Relaxed structures from a DFT study of these cases:
- cleavage on the (01-12) plane of LiNbO3 (R3c); LiNbO3-type structure
- the (01-12) surface of LiNbO3 (R3c); LiNbO3-type structure, cut between atomic planes 0.98 Å apart, with Li outermost on one side and O on the other

They can include metastable forms, forms that only their symmetry keeps from distorting, and reference structures, such as a clean host or a free molecule. Many lattices were held, and may come from another functional. Learned potentials proposed many of the starting structures, and made any amorphous part.

The crystal (LiNbO3), relaxed in r2SCAN with the lattice free:
{"group": "R3c", "cell": {"a": 5.136, "c": 13.883}, "sites": [["Li", "6a", 0, 0, 0.2821], ["Nb", "6a", 0, 0, 0.4999], ["O", "18b", 0.0446, 0.3437, 0.063]]}

A slab (10 Li, 10 Nb and 30 O atoms), relaxed in r2SCAN with the first 14 atoms held:
50
Lattice="5.1363 0 0 0 5.4963 0 0 0 30.2" pbc="T T F"
Li 2.568 1.245 12.756
Li 0 3.993 12.756
O 4.139 2.499 13.74
O 3.565 5.247 13.74
Nb 0 1.043 14.388
Nb 2.568 3.791 14.388
O 1.651 1.888 14.693
O 0.918 4.636 14.693
O 4.483 0.956 16.147
O 3.222 3.705 16.147
Li 2.568 1.593 16.501
Li 0 4.342 16.501
O 1.571 0.099 17.486
O 0.997 2.847 17.486
O 3.978 1.65 6.094
O 3.737 4.398 6.095
Nb 5.023 0.286 6.841
Nb 2.689 3.034 6.842
O 1.475 1.347 6.981
O 1.104 4.097 6.977
O 4.432 0.25 8.574
O 3.277 2.998 8.576
Li 2.463 0.834 8.878
Li 0.098 3.592 8.899
O 1.029 2.091 9.905
O 1.539 4.838 9.905
Nb 0.007 0.66 10.619
Nb 2.561 3.407 10.619
O 3.504 1.545 10.9
O 4.202 4.293 10.897
O 0.669 0.605 12.345
O 1.899 3.354 12.344
Nb 0.018 1.39 18.19
Nb 2.548 4.137 18.19
O 3.497 2.255 18.45
O 4.206 5.004 18.451
O 0.675 1.322 19.918
O 1.889 4.07 19.917
Li 2.597 1.969 20.316
Li 5.097 4.719 20.316
O 3.568 0.467 21.277
O 4.13 3.217 21.279
Nb 0.001 1.773 21.964
Nb 2.558 4.521 21.964
O 1.68 2.61 22.252
O 0.88 5.358 22.253
O 4.522 1.621 23.675
O 3.173 4.37 23.675
Li 2.869 2.48 23.819
Li 4.826 5.229 23.821

The crystal (LiNbO3), relaxed in PBEsol with the lattice free:
{"group": "R3c", "cell": {"a": 5.135, "c": 13.827}, "sites": [["Li", "6a", 0, 0, 0.2184], ["Nb", "6a", 0, 0, 0.0009], ["O", "18b", 0.0107, 0.38, 0.2699]]}
